Relaxed structures from a DFT study of these cases:
- the reaction Sn(HCOO)* + F* + HCOOH(g) → Sn(HCOO)2* + HF(g) at a top Sn atom (originally bonded to 5 O and 1 F) on fluorinated rutile SnO2(110), with 9.3 F per nm²
- the reaction Sn(HCOO)2* + 2 F* → Sn vacancy + SnF2(HCOO)2(g) at a top Sn atom (originally bonded to 5 O and 1 F) on fluorinated rutile SnO2(110), with 9.3 F per nm²
- the reaction Sn* + 4 F* → Sn vacancy + SnF4(g) at a top Sn atom (originally bonded to 5 O and 1 F) on fluorinated rutile SnO2(110), with 9.3 F per nm²
- the reaction Sn* + 4 F* + 2 HCOOH(g) → Sn vacancy + SnF2(HCOO)2(g) + 2 HF(g) at a top Sn atom (originally bonded to 5 O and 1 F) on fluorinated rutile SnO2(110), with 9.3 F per nm²
- a top Sn atom (originally bonded to 5 O and 1 F) carrying 1 HCOO (the surface has 1 F fewer) on fluorinated rutile SnO2(110), with 9.3 F per nm²
- a top Sn atom (originally bonded to 5 O and 1 F) carrying 2 HCOO (the surface has 2 F fewer) on fluorinated rutile SnO2(110), with 9.3 F per nm²

They can include metastable forms and reference structures, such as a clean host or a free molecule. Learned potentials proposed many of the starting structures, and made any amorphous part.

A slab (2 C, 22 F, 2 H, 88 O and 48 Sn atoms), relaxed in r2SCAN+rVV10 with the first 78 atoms held:
162
Lattice="11.7086 0 0 4.0184 10.9974 0 0 0 35" pbc="T T F"
F 2.622 1.834 6.001
F 5.241 3.667 6.001
F 7.865 5.499 6.001
F 10.487 7.33 6.001
F 13.108 9.16 6
F 4.019 10.996 6
F 7.162 0.92 6.77
F 9.783 2.751 6.77
F 12.404 4.586 6.769
F 3.317 6.419 6.77
F 5.939 8.251 6.77
F 8.559 10.085 6.769
Sn 11.705 0.003 7.896
Sn 2.618 1.837 7.897
Sn 5.239 3.67 7.898
Sn 7.86 5.502 7.898
Sn 10.481 7.336 7.897
Sn 13.102 9.168 7.897
O 9.626 0.187 8.003
O 4.697 1.655 8.011
O 12.247 2.02 8.004
O 7.318 3.487 8.01
O 3.159 3.853 8.006
O 9.939 5.321 8.011
O 5.781 5.686 8.006
O 12.56 7.154 8.012
O 8.402 7.519 8.005
O 3.473 8.987 8.01
O 11.023 9.352 8.005
O 6.094 10.82 8.011
Sn 5.851 0.004 8.1
Sn 8.472 1.837 8.101
Sn 11.093 3.67 8.098
Sn 13.714 5.503 8.1
Sn 4.627 7.336 8.1
Sn 7.248 9.169 8.099
O 7.161 0.921 9.353
O 9.782 2.755 9.352
O 12.402 4.587 9.352
O 3.316 6.42 9.352
O 5.937 8.254 9.352
O 8.558 10.087 9.352
O 11.704 0.006 9.982
O 2.617 1.838 9.983
O 5.239 3.671 9.983
O 7.86 5.503 9.983
O 10.481 7.336 9.983
O 13.102 9.17 9.983
Sn 1.308 0.92 11.277
Sn 3.929 2.753 11.277
Sn 6.55 4.586 11.278
Sn 9.171 6.419 11.278
Sn 11.792 8.252 11.277
Sn 14.413 10.085 11.277
O 9.217 0.772 11.363
Sn 7.162 0.921 11.416
O 5.106 1.071 11.364
O 11.839 2.604 11.364
Sn 9.783 2.753 11.415
O 7.727 2.903 11.363
O 2.751 4.437 11.364
Sn 12.404 4.586 11.414
O 10.348 4.736 11.364
O 5.373 6.27 11.362
Sn 3.317 6.42 11.415
O 12.969 6.569 11.362
O 7.994 8.103 11.363
Sn 5.938 8.252 11.415
O 3.882 8.402 11.363
O 10.614 9.936 11.362
Sn 8.559 10.085 11.415
O 6.503 10.235 11.362
O 11.706 0.004 12.594
O 2.618 1.837 12.595
O 5.239 3.671 12.595
O 7.86 5.504 12.595
O 10.482 7.336 12.595
O 13.102 9.169 12.594
O 7.162 0.922 13.457
O 9.781 2.752 13.456
O 12.402 4.587 13.453
O 3.316 6.42 13.453
O 5.938 8.253 13.453
O 8.56 10.085 13.453
Sn 11.702 0.006 14.633
Sn 2.618 1.837 14.627
Sn 5.242 3.669 14.634
Sn 7.858 5.503 14.635
Sn 10.481 7.336 14.628
Sn 13.105 9.17 14.634
O 9.648 0.155 14.682
O 4.674 1.688 14.688
O 12.27 1.987 14.687
O 7.296 3.52 14.683
O 3.186 3.819 14.687
O 9.914 5.354 14.686
O 5.803 5.652 14.683
O 12.539 7.187 14.691
O 8.424 7.485 14.691
O 3.451 9.02 14.682
O 11.049 9.319 14.685
O 6.068 10.853 14.687
Sn 5.854 0.005 14.772
Sn 8.472 1.837 14.779
Sn 11.09 3.67 14.772
Sn 13.716 5.502 14.768
Sn 4.627 7.336 14.77
Sn 7.247 9.171 14.768
O 7.159 0.925 16.076
O 9.785 2.75 16.076
O 12.412 4.575 16.06
O 3.318 6.419 16.064
O 5.936 8.253 16.064
O 8.551 10.097 16.06
O 11.694 0.01 16.698
O 2.617 1.838 16.691
O 5.25 3.665 16.699
O 7.85 5.489 16.701
O 10.481 7.337 16.685
O 13.112 9.184 16.7
Sn 1.313 0.914 17.937
Sn 3.922 2.761 17.937
Sn 9.17 6.419 17.932
Sn 11.793 8.254 17.932
O 2.763 4.408 18.029
Sn 6.546 4.582 17.975
O 10.336 4.778 17.981
O 5.396 6.24 18.046
O 12.946 6.605 18.037
O 8.016 8.068 18.038
O 3.857 8.433 18.045
O 10.627 9.895 17.983
Sn 14.416 10.09 17.974
O 6.491 10.264 18.029
O 9.244 0.754 18.063
O 5.084 1.111 18.085
O 11.86 2.564 18.085
O 7.7 2.921 18.062
Sn 12.402 4.594 18.141
Sn 3.317 6.42 18.148
Sn 5.937 8.253 18.149
Sn 8.561 10.079 18.142
Sn 7.158 0.913 18.167
Sn 9.786 2.762 18.167
F 2.618 1.837 19.273
F 5.173 3.721 19.27
F 7.869 5.51 19.279
F 10.481 7.336 19.266
F 13.093 9.163 19.278
F 4.081 10.951 19.269
F 12.407 4.59 20.045
F 3.306 6.414 20.048
F 5.947 8.26 20.048
F 8.556 10.082 20.045
O 7.178 0.446 20.122
O 9.765 3.233 20.121
O 10.015 1.152 20.942
O 6.933 2.529 20.943
C 7.038 1.333 21.082
C 9.91 2.348 21.082
H 7.035 0.84 22.067
H 9.918 2.841 22.066

A slab (2 C, 22 F, 2 H, 88 O and 48 Sn atoms), relaxed in r2SCAN+rVV10 with the first 78 atoms held:
162
Lattice="11.7086 0 0 4.0184 10.9974 0 0 0 35" pbc="T T F"
F 2.622 1.834 6.001
F 5.241 3.667 6.001
F 7.865 5.499 6.001
F 10.487 7.33 6.001
F 13.108 9.16 6
F 4.019 10.996 6
F 7.162 0.92 6.77
F 9.783 2.751 6.77
F 12.404 4.586 6.769
F 3.317 6.419 6.77
F 5.939 8.251 6.77
F 8.559 10.085 6.769
Sn 11.705 0.003 7.896
Sn 2.618 1.837 7.897
Sn 5.239 3.67 7.898
Sn 7.86 5.502 7.898
Sn 10.481 7.336 7.897
Sn 13.102 9.168 7.897
O 9.626 0.187 8.003
O 4.697 1.655 8.011
O 12.247 2.02 8.004
O 7.318 3.487 8.01
O 3.159 3.853 8.006
O 9.939 5.321 8.011
O 5.781 5.686 8.006
O 12.56 7.154 8.012
O 8.402 7.519 8.005
O 3.473 8.987 8.01
O 11.023 9.352 8.005
O 6.094 10.82 8.011
Sn 5.851 0.004 8.1
Sn 8.472 1.837 8.101
Sn 11.093 3.67 8.098
Sn 13.714 5.503 8.1
Sn 4.627 7.336 8.1
Sn 7.248 9.169 8.099
O 7.161 0.921 9.353
O 9.782 2.755 9.352
O 12.402 4.587 9.352
O 3.316 6.42 9.352
O 5.937 8.254 9.352
O 8.558 10.087 9.352
O 11.704 0.006 9.982
O 2.617 1.838 9.983
O 5.239 3.671 9.983
O 7.86 5.503 9.983
O 10.481 7.336 9.983
O 13.102 9.17 9.983
Sn 1.308 0.92 11.277
Sn 3.929 2.753 11.277
Sn 6.55 4.586 11.278
Sn 9.171 6.419 11.278
Sn 11.792 8.252 11.277
Sn 14.413 10.085 11.277
O 9.217 0.772 11.363
Sn 7.162 0.921 11.416
O 5.106 1.071 11.364
O 11.839 2.604 11.364
Sn 9.783 2.753 11.415
O 7.727 2.903 11.363
O 2.751 4.437 11.364
Sn 12.404 4.586 11.414
O 10.348 4.736 11.364
O 5.373 6.27 11.362
Sn 3.317 6.42 11.415
O 12.969 6.569 11.362
O 7.994 8.103 11.363
Sn 5.938 8.252 11.415
O 3.882 8.402 11.363
O 10.614 9.936 11.362
Sn 8.559 10.085 11.415
O 6.503 10.235 11.362
O 11.706 0.004 12.594
O 2.618 1.837 12.595
O 5.239 3.671 12.595
O 7.86 5.504 12.595
O 10.482 7.336 12.595
O 13.102 9.169 12.594
O 9.772 2.741 13.443
O 12.423 4.587 13.444
O 7.159 0.913 13.456
O 3.313 6.418 13.456
O 5.941 8.255 13.452
O 8.566 10.089 13.459
Sn 0.002 0.004 14.619
Sn 2.616 1.835 14.609
Sn 10.481 7.341 14.623
Sn 13.098 9.164 14.622
O 9.654 0.146 14.686
O 4.671 1.7 14.712
O 12.269 1.988 14.661
O 7.304 3.511 14.661
Sn 5.26 3.677 14.671
Sn 11.091 3.675 14.716
O 3.194 3.82 14.734
O 9.907 5.361 14.703
Sn 7.848 5.489 14.675
O 5.802 5.657 14.671
O 12.536 7.181 14.668
O 8.422 7.473 14.724
O 3.448 9.02 14.69
O 11.045 9.319 14.681
O 6.076 10.847 14.666
Sn 5.857 0.017 14.793
Sn 8.46 1.818 14.785
Sn 13.718 5.504 14.785
Sn 4.63 7.339 14.763
Sn 7.254 9.166 14.77
O 9.797 2.775 16.013
O 12.349 4.611 16.04
O 7.157 0.919 16.097
O 3.322 6.439 16.064
O 5.937 8.25 16.066
O 8.575 10.068 16.063
O 2.573 1.805 16.655
O 10.502 7.375 16.692
O 13.085 9.134 16.681
O 4.046 10.987 16.676
O 5.332 3.701 16.764
O 7.807 5.446 16.77
O 9.258 0.724 17.833
Sn 3.895 2.762 17.815
O 5.077 1.096 17.923
O 2.693 4.418 17.875
Sn 9.166 6.44 17.871
Sn 14.423 10.057 17.874
Sn 1.301 0.909 17.951
O 11.858 2.564 18.043
Sn 9.814 2.719 18.048
O 7.774 2.915 18.032
O 8.031 8.124 18.005
Sn 11.794 8.272 17.981
O 3.869 8.415 18.041
Sn 12.382 4.609 18.122
O 10.302 4.737 18.093
O 5.411 6.234 18.126
Sn 3.322 6.389 18.143
O 12.933 6.616 18.065
Sn 8.548 10.118 18.139
O 6.468 10.271 18.058
Sn 5.953 8.24 18.151
O 10.674 9.965 18.205
Sn 7.167 0.966 18.278
Sn 6.558 4.563 18.272
F 2.615 1.853 19.226
F 11.65 0.011 19.266
F 4.739 3.836 19.254
F 7.974 5.771 19.323
F 10.472 7.34 19.259
F 13.161 9.16 19.268
F 12.394 4.52 20.028
F 3.265 6.367 20.044
F 8.566 10.183 20.045
O 6.236 1.805 20.103
O 9.817 2.367 20.094
F 5.953 8.304 20.055
O 8.377 0.615 20.222
O 6.832 3.968 20.352
C 9.271 1.357 20.661
C 6.484 2.833 20.775
H 9.655 1.148 21.668
H 6.377 2.752 21.866

A slab (2 C, 22 F, 2 H, 88 O and 48 Sn atoms), relaxed in r2SCAN+rVV10 with the first 78 atoms held:
162
Lattice="11.7086 0 0 4.0184 10.9974 0 0 0 35" pbc="T T F"
F 2.622 1.834 6.001
F 5.241 3.667 6.001
F 7.865 5.499 6.001
F 10.487 7.33 6.001
F 13.108 9.16 6
F 4.019 10.996 6
F 7.162 0.92 6.77
F 9.783 2.751 6.77
F 12.404 4.586 6.769
F 3.317 6.419 6.77
F 5.939 8.251 6.77
F 8.559 10.085 6.769
Sn 11.705 0.003 7.896
Sn 2.618 1.837 7.897
Sn 5.239 3.67 7.898
Sn 7.86 5.502 7.898
Sn 10.481 7.336 7.897
Sn 13.102 9.168 7.897
O 9.626 0.187 8.003
O 4.697 1.655 8.011
O 12.247 2.02 8.004
O 7.318 3.487 8.01
O 3.159 3.853 8.006
O 9.939 5.321 8.011
O 5.781 5.686 8.006
O 12.56 7.154 8.012
O 8.402 7.519 8.005
O 3.473 8.987 8.01
O 11.023 9.352 8.005
O 6.094 10.82 8.011
Sn 5.851 0.004 8.1
Sn 8.472 1.837 8.101
Sn 11.093 3.67 8.098
Sn 13.714 5.503 8.1
Sn 4.627 7.336 8.1
Sn 7.248 9.169 8.099
O 7.161 0.921 9.353
O 9.782 2.755 9.352
O 12.402 4.587 9.352
O 3.316 6.42 9.352
O 5.937 8.254 9.352
O 8.558 10.087 9.352
O 11.704 0.006 9.982
O 2.617 1.838 9.983
O 5.239 3.671 9.983
O 7.86 5.503 9.983
O 10.481 7.336 9.983
O 13.102 9.17 9.983
Sn 1.308 0.92 11.277
Sn 3.929 2.753 11.277
Sn 6.55 4.586 11.278
Sn 9.171 6.419 11.278
Sn 11.792 8.252 11.277
Sn 14.413 10.085 11.277
O 9.217 0.772 11.363
Sn 7.162 0.921 11.416
O 5.106 1.071 11.364
O 11.839 2.604 11.364
Sn 9.783 2.753 11.415
O 7.727 2.903 11.363
O 2.751 4.437 11.364
Sn 12.404 4.586 11.414
O 10.348 4.736 11.364
O 5.373 6.27 11.362
Sn 3.317 6.42 11.415
O 12.969 6.569 11.362
O 7.994 8.103 11.363
Sn 5.938 8.252 11.415
O 3.882 8.402 11.363
O 10.614 9.936 11.362
Sn 8.559 10.085 11.415
O 6.503 10.235 11.362
O 11.706 0.004 12.594
O 2.618 1.837 12.595
O 5.239 3.671 12.595
O 7.86 5.504 12.595
O 10.482 7.336 12.595
O 13.102 9.169 12.594
O 5.935 8.252 13.449
O 7.161 0.925 13.464
O 9.771 2.749 13.46
O 12.401 4.59 13.451
O 3.316 6.421 13.453
O 8.568 10.095 13.455
Sn 11.698 0.009 14.633
Sn 2.62 1.835 14.63
Sn 5.239 3.669 14.63
Sn 7.858 5.507 14.628
Sn 10.482 7.336 14.626
Sn 13.104 9.173 14.633
O 9.647 0.156 14.683
O 4.673 1.689 14.694
O 12.273 1.988 14.684
O 7.294 3.526 14.693
O 3.183 3.818 14.681
O 9.914 5.353 14.683
O 5.802 5.653 14.683
O 12.54 7.188 14.692
O 8.426 7.489 14.679
O 3.452 9.022 14.686
O 11.049 9.316 14.685
O 6.063 10.854 14.688
Sn 5.866 0.011 14.8
Sn 8.459 1.834 14.803
Sn 11.088 3.667 14.761
Sn 13.714 5.501 14.767
Sn 4.626 7.337 14.771
Sn 7.248 9.174 14.751
O 7.164 0.924 16.114
O 9.804 2.736 16.074
O 12.412 4.566 16.058
O 3.317 6.416 16.062
O 5.943 8.255 16.057
O 8.531 10.102 16.051
O 11.683 0.025 16.703
O 2.617 1.839 16.699
O 5.229 3.672 16.692
O 7.854 5.517 16.688
O 10.482 7.33 16.682
O 13.114 9.192 16.697
Sn 1.309 0.919 17.943
Sn 3.928 2.758 17.947
Sn 6.55 4.587 17.931
Sn 9.172 6.423 17.933
Sn 11.791 8.26 17.922
O 10.608 9.892 17.907
O 7.711 2.937 17.98
O 2.766 4.405 18.046
O 10.335 4.782 17.983
O 5.395 6.24 18.036
O 12.942 6.6 18.022
O 8.015 8.069 18.048
O 3.865 8.436 18.031
Sn 14.415 10.092 17.973
O 6.484 10.266 18.04
O 9.233 0.758 18.128
O 5.086 1.101 18.086
O 11.851 2.566 18.105
Sn 12.402 4.594 18.137
Sn 3.314 6.423 18.143
Sn 5.935 8.251 18.141
Sn 8.554 10.076 18.118
Sn 9.774 2.773 18.153
Sn 7.153 0.907 18.296
F 2.618 1.838 19.282
F 5.202 3.729 19.264
F 7.861 5.506 19.266
F 10.483 7.346 19.265
F 13.154 9.081 19.259
F 4.068 10.961 19.278
F 12.386 4.598 20.044
F 3.309 6.421 20.044
F 5.952 8.256 20.043
F 8.607 10.126 20.028
O 9.698 3.239 20.114
O 11.436 10.768 20.207
O 6.839 1.858 20.284
C 7.101 0.775 20.881
O 9.959 1.187 21.009
C 9.856 2.388 21.101
H 7.049 0.721 21.971
H 9.872 2.916 22.068

A molecule (2 C, 2 F, 2 H, 4 O and 1 Sn atoms), relaxed in r2SCAN+rVV10:
11
pbc="F F F"
Sn -0.1 -0.836 0.014
F -1.697 -1.863 0.063
F 1.21 -2.212 0.005
O -1.204 0.944 -0.682
C -0.771 0.712 -1.838
O -0.01 -0.285 -2.044
H -1.04 1.361 -2.675
O -0.049 -0.212 2.052
C 0.924 0.57 1.816
O 1.395 0.655 0.655
H 1.342 1.165 2.632
